Relaxed structures: Fddd Ag2SeO4(011) on I-42d CuInSe2(110)

2 cells of Ag2SeO4(011) on 2 of CuInSe2(110), with [01-1] along [1-10]; the film is strained by −1.3% and −2.5% in the plane and +3.2% along its normal. The learned potential PET-MAD placed the film on the substrate, for up to three pairs of terminations. DFT then relaxed up to 6 Å on each side of the interface, with the rest of the substrate held and the rest of the film rigid, and the same atoms of each slab alone.

The interface (48 Ag, 22 Cu, 22 In, 96 O and 68 Se atoms), relaxed in r2SCAN+rVV10:
256
Lattice="4.7131 6.689 0 -9.4933 6.689 0 0 0 60.48" pbc="T T F"
Se -6.941 7.616 7.183
Se 0.162 7.616 7.183
Se -2.388 4.078 7.349
Se -4.778 10.767 7.349
In -9.012 6.515 8.054
In -1.908 6.515 8.054
Cu -6.826 9.763 8.071
Cu 0.277 9.763 8.071
Cu -6.184 6.815 9.291
Cu 0.919 6.815 9.291
Se -5.91 4.343 9.395
Se 1.193 4.343 9.395
In -1.187 3.265 9.496
In -3.577 9.954 9.496
Se -3.761 7.378 9.627
Se 3.342 7.378 9.627
Se -7.209 7.451 11.395
Se -0.106 7.451 11.395
In -4.744 3.377 11.519
In 2.359 3.377 11.519
Cu -2.399 6.683 11.502
Cu 4.705 6.683 11.502
Se -2.302 4.273 11.653
Se -4.692 10.962 11.653
Se -1.115 0.937 13.443
Se -3.506 7.626 13.443
Cu -1.195 3.345 13.567
In -5.942 6.689 13.567
In 1.161 6.689 13.567
Cu -3.585 10.034 13.567
Se 1.099 4.08 13.69
Se -1.291 10.769 13.69
Se -2.453 4.08 15.489
Se -4.843 10.769 15.489
In 0 0 15.613
Cu -4.747 3.344 15.613
Cu 2.357 3.344 15.613
In -2.39 6.689 15.613
Se -7.057 7.626 15.736
Se 0.046 7.626 15.736
Se -5.862 4.282 17.535
Se 1.241 4.282 17.535
In -1.195 3.345 17.658
Cu -5.942 6.689 17.658
Cu 1.161 6.689 17.658
In -3.585 10.034 17.658
Se -3.648 7.424 17.782
Se 3.455 7.424 17.782
Se -7.199 7.424 19.58
Se -0.096 7.424 19.58
Cu 0 0 19.704
In -4.747 3.344 19.704
In 2.357 3.344 19.704
Cu -2.39 6.689 19.704
Se -2.31 4.282 19.828
Se -4.701 10.971 19.828
Se -1.115 0.937 21.626
Se -3.506 7.626 21.626
Cu -1.195 3.345 21.75
In -5.942 6.689 21.75
In 1.161 6.689 21.75
Cu -3.585 10.034 21.75
Se 1.099 4.08 21.873
Se -1.291 10.769 21.873
Se -2.501 4.054 23.632
Se -4.861 10.754 23.66
In -2.402 6.651 23.765
In -4.761 13.356 23.779
Cu -4.812 3.406 23.882
Cu 2.315 3.408 23.87
Se -7.06 7.674 23.873
Se -0.011 7.677 23.859
Cu -5.904 6.663 25.723
In -1.213 3.308 25.775
Se -5.913 4.289 25.844
Se 1.191 4.31 25.824
Cu 0.927 6.68 25.795
Se 3.332 7.378 25.88
In -3.64 10.04 25.856
Se -3.61 7.418 25.951
Cu -1.639 6.697 27.026
Cu -4.662 13.043 27.377
Se -7.288 7.568 27.474
Se -2.319 4.377 27.845
Se 0.384 7.632 27.903
Se -4.816 10.782 28.027
In -4.899 3.48 28.167
In 2.038 3.452 28.221
Ag -1.94 1.993 29.029
Ag -5.405 7.845 29.127
Ag -7.581 5.727 29.284
O -1.9 9.201 29.416
O 2.323 5.235 29.496
O -4.95 5.328 29.525
Ag -1.187 6.431 29.521
O 0.332 2.771 29.601
O -8.997 6.998 30.769
O -4.166 8.592 30.791
O -3.887 3.359 30.865
Se -2.713 9.38 30.851
Se 0.828 1.908 30.966
Se -4.122 4.983 30.96
Se 1.866 5.876 30.955
O 2.211 7.497 30.97
O -2.697 5.817 31.089
O -7.056 8.926 31.092
O -2.89 11.004 31.139
O 0.249 5.65 31.185
O -1.9 8.733 32.143
O 2.688 5.214 32.229
O 0.021 2.434 32.313
O -4.993 5.48 32.267
Ag 0.503 8.473 32.535
Ag -5.573 7.869 32.606
Ag -4.44 12.106 32.57
Ag -1.099 4.592 32.66
Ag -2.886 6.927 33.479
Ag 3.189 7.604 33.462
Ag 1.91 3.534 33.627
Ag -1.696 10.913 33.578
O -2.422 3.178 33.827
O -7.181 6.57 33.811
O -5.156 10.185 33.812
O -0.473 6.874 33.857
O 0.191 4.558 35.015
O -4.555 7.902 35.015
O -0.094 9.783 35.007
O -4.841 13.127 35.007
Se -3.26 3.678 35.173
Se 0.267 6.206 35.181
Se -8.006 7.023 35.173
Se -4.479 9.551 35.181
O -3.185 5.326 35.34
O 1.812 6.794 35.346
O -7.931 8.671 35.34
O -2.934 10.139 35.346
O -2.603 3.067 36.576
O -7.35 6.412 36.576
O -0.54 6.619 36.577
O -5.287 9.963 36.577
Ag -0.175 2.975 36.736
Ag 3.329 5.524 36.746
Ag -4.922 6.319 36.736
Ag -1.417 8.869 36.746
Ag -2.098 5.314 37.782
Ag 1.404 7.864 37.797
Ag -6.845 8.658 37.782
Ag -3.343 11.209 37.797
O -0.883 1.084 37.959
O 1.774 4.216 37.957
O -5.63 4.429 37.959
O -2.973 7.561 37.957
O -0.583 4.048 39.185
O -5.33 7.392 39.185
O -0.332 8.856 39.193
O -5.078 12.201 39.193
Se -0.222 0.471 39.359
Se -4.969 3.815 39.359
Se 0.964 4.632 39.351
Se -3.783 7.977 39.351
O -3.424 4.404 39.524
O 1.039 6.28 39.518
O -8.171 7.748 39.524
O -3.708 9.625 39.518
O -1.029 0.883 40.755
O 1.621 4.021 40.754
O -5.776 4.228 40.755
O -3.126 7.365 40.754
Ag -1.907 3.134 40.924
Ag -6.653 6.478 40.924
Ag -0.698 7.273 40.914
Ag -5.445 10.618 40.914
Ag 0.914 2.129 41.974
Ag -3.832 5.474 41.974
Ag 2.126 6.267 41.959
Ag -2.621 9.612 41.959
O -1.406 5.383 42.137
O 1.25 8.515 42.135
O -6.153 8.727 42.137
O -3.496 11.859 42.135
O -0.821 3.121 43.37
O -5.568 6.465 43.37
O -1.107 8.346 43.363
O -5.853 11.69 43.363
Se -0.745 4.769 43.537
Se -5.492 8.114 43.537
Se 0.441 8.93 43.529
Se -4.306 12.275 43.529
O -4.197 3.889 43.696
O 0.8 5.357 43.701
O -8.944 7.234 43.696
O -3.947 8.702 43.701
O -1.553 5.182 44.933
O 1.098 8.319 44.932
O -6.299 8.526 44.933
O -3.649 11.664 44.932
Ag -1.188 1.538 45.092
Ag 2.317 4.087 45.102
Ag -5.935 4.882 45.092
Ag -2.43 7.432 45.102
Ag -3.111 3.877 46.137
Ag -7.857 7.221 46.137
Ag 0.391 6.427 46.152
Ag -4.355 9.772 46.152
O 0.761 2.78 46.313
O -3.986 6.124 46.313
O 2.817 6.336 46.315
O -1.929 9.681 46.315
O -1.596 2.611 47.541
O -6.343 5.955 47.541
O -1.344 7.419 47.548
O -6.091 10.764 47.548
Se -0.049 3.195 47.707
Se 3.478 5.723 47.715
Se -4.795 6.54 47.707
Se -1.268 9.067 47.715
O 0.026 4.843 47.873
O -4.72 8.188 47.873
O 0.277 9.656 47.879
O -4.47 13 47.879
O 0.651 2.556 49.07
O -4.096 5.901 49.07
O 2.65 6.187 49.076
O -2.097 9.531 49.076
Ag -1.668 5.884 49.313
Ag 1.821 8.457 49.329
Ag -6.415 9.229 49.313
Ag -2.925 11.802 49.329
Ag -0.071 0.699 50.338
Ag -4.817 4.044 50.338
Ag 1.121 4.867 50.316
Ag -3.625 8.211 50.316
O -2.39 4.02 50.548
O 0.271 7.147 50.531
O -7.137 7.365 50.548
O -4.476 10.491 50.531
O -1.733 1.741 51.788
O -6.48 5.085 51.788
O -2.093 7.008 51.777
O -6.84 10.353 51.777
Se -0.528 7.518 51.946
Se -5.275 10.863 51.946
Se -1.759 3.387 51.956
Se -6.506 6.731 51.956
O -0.188 3.924 52.109
O -4.935 7.268 52.109
O -0.534 9.177 52.127
O -5.281 12.522 52.127
Ag 0.98 2.217 52.784
Ag -3.767 5.562 52.784
Ag 2.199 6.352 52.777
Ag -2.548 9.696 52.777
O -2.637 3.807 53.28
O 0.163 6.813 53.259
O -7.383 7.152 53.28
O -4.584 10.157 53.259

The strained slab of Fddd Ag2SeO4(011) alone (48 Ag, 96 O and 24 Se atoms), relaxed in r2SCAN+rVV10:
168
Lattice="4.7131 6.689 0 -9.4933 6.689 0 0 0 38.4" pbc="T T F"
O -0.036 2.666 7.368
O 2.799 5.729 7.405
O -4.787 6.009 7.368
O -1.95 9.074 7.405
Ag -2.079 3.107 7.88
Ag -6.826 6.453 7.885
Ag -0.786 7.321 7.871
Ag -5.533 10.664 7.871
O -4.096 3.661 8.539
O -8.842 7.009 8.543
O 0.364 5.607 8.564
O -4.383 8.95 8.566
Se 0.688 1.982 8.671
Se -4.059 5.323 8.668
O -2.479 5.8 8.755
Se 1.94 6.104 8.752
O -7.227 9.149 8.765
Se -2.808 9.448 8.753
O 1.972 7.738 9.023
O -2.775 11.081 9.025
O -0.05 2.411 10.102
O 2.561 5.387 10.119
O -4.791 5.752 10.102
O -2.185 8.729 10.118
Ag -0.999 4.664 10.312
Ag -5.743 8.005 10.313
Ag 0.235 8.802 10.329
Ag -4.513 12.146 10.329
Ag 1.889 3.523 11.339
Ag -2.858 6.866 11.339
Ag 3.187 7.697 11.338
Ag -1.559 11.041 11.338
O -2.417 3.25 11.569
O -7.163 6.594 11.57
O -0.408 6.879 11.585
O -5.155 10.223 11.584
O 0.218 4.59 12.777
O -4.529 7.934 12.777
O -0.068 9.815 12.769
O -4.814 13.159 12.769
Se -3.234 3.71 12.935
Se 0.293 6.238 12.943
Se -7.98 7.054 12.935
Se -4.453 9.582 12.943
O -3.159 5.358 13.102
O 1.839 6.826 13.108
O -7.905 8.703 13.102
O -2.908 10.171 13.108
O -2.577 3.099 14.338
O -7.323 6.443 14.338
O -0.514 6.65 14.339
O -5.261 9.995 14.339
Ag -0.149 3.006 14.498
Ag 3.356 5.556 14.508
Ag -4.896 6.351 14.498
Ag -1.391 8.9 14.508
Ag -2.072 5.345 15.544
Ag -6.819 8.69 15.544
Ag 1.43 7.896 15.559
Ag -3.317 11.24 15.559
O -0.857 1.116 15.721
O 1.8 4.248 15.719
O -5.604 4.46 15.721
O -2.947 7.593 15.719
O -0.557 4.079 16.947
O -5.304 7.424 16.947
O -0.306 8.888 16.955
O -5.052 12.232 16.955
Se -0.196 0.502 17.121
Se -4.943 3.847 17.121
Se 0.99 4.664 17.113
Se -3.757 8.008 17.113
O -3.398 4.435 17.286
O 1.065 6.312 17.28
O -8.144 7.78 17.286
O -3.682 9.656 17.28
O -1.003 0.915 18.517
O 1.647 4.053 18.516
O -5.75 4.26 18.517
O -3.1 7.397 18.516
Ag -1.881 3.165 18.686
Ag -6.627 6.51 18.686
Ag -0.672 7.305 18.676
Ag -5.419 10.649 18.676
Ag 0.941 2.161 19.737
Ag -3.806 5.505 19.737
Ag 2.152 6.299 19.721
Ag -2.595 9.644 19.721
O -1.38 5.414 19.899
O 1.277 8.546 19.897
O -6.127 8.758 19.899
O -3.47 11.891 19.897
O -0.795 3.152 21.132
O -5.542 6.497 21.132
O -1.08 8.377 21.125
O -5.827 11.722 21.125
Se -0.719 4.801 21.299
Se -5.466 8.145 21.299
Se 0.467 8.962 21.291
Se -4.28 12.306 21.291
O -4.171 3.921 21.458
O 0.826 5.389 21.463
O -8.918 7.265 21.458
O -3.921 8.733 21.463
O -1.526 5.213 22.695
O 1.124 8.351 22.694
O -6.273 8.558 22.695
O -3.623 11.695 22.694
Ag -1.162 1.569 22.854
Ag 2.343 4.119 22.864
Ag -5.908 4.914 22.854
Ag -2.404 7.463 22.864
Ag -3.084 3.908 23.899
Ag 0.417 6.459 23.914
Ag -7.831 7.253 23.899
Ag -4.329 9.803 23.914
O 0.787 2.811 24.075
O -3.959 6.155 24.075
O 2.843 6.368 24.077
O -1.903 9.712 24.077
O -1.57 2.642 25.303
O -6.316 5.987 25.303
O -1.318 7.451 25.31
O -6.065 10.795 25.31
Se -0.023 3.227 25.469
Se 3.504 5.754 25.477
Se -4.769 6.571 25.469
Se -1.242 9.099 25.477
O 0.052 4.875 25.636
O -4.694 8.219 25.636
O 0.303 9.687 25.641
O -4.444 13.032 25.641
O 0.677 2.587 26.832
O -4.07 5.932 26.832
O 2.676 6.218 26.838
O -2.071 9.563 26.838
Ag -1.642 5.916 27.075
Ag 1.848 8.489 27.091
Ag -6.389 9.26 27.075
Ag -2.899 11.834 27.091
Ag -0.045 0.731 28.101
Ag -4.791 4.075 28.101
Ag 1.148 4.898 28.078
Ag -3.599 8.243 28.078
O -2.364 4.052 28.31
O 0.297 7.178 28.293
O -7.111 7.396 28.31
O -4.45 10.523 28.293
O -1.707 1.772 29.55
O -6.454 5.117 29.55
O -2.067 7.04 29.539
O -6.814 10.384 29.539
Se -1.733 3.418 29.718
Se -6.48 6.763 29.718
Se -0.502 7.55 29.709
Se -5.248 10.894 29.709
O -0.162 3.955 29.872
O -4.909 7.3 29.872
O -0.508 9.209 29.889
O -5.255 12.553 29.889
Ag 1.006 2.249 30.546
Ag -3.741 5.593 30.546
Ag 2.225 6.383 30.539
Ag -2.521 9.728 30.539
O -2.611 3.839 31.042
O 0.189 6.844 31.021
O -7.357 7.183 31.042
O -4.558 10.189 31.021
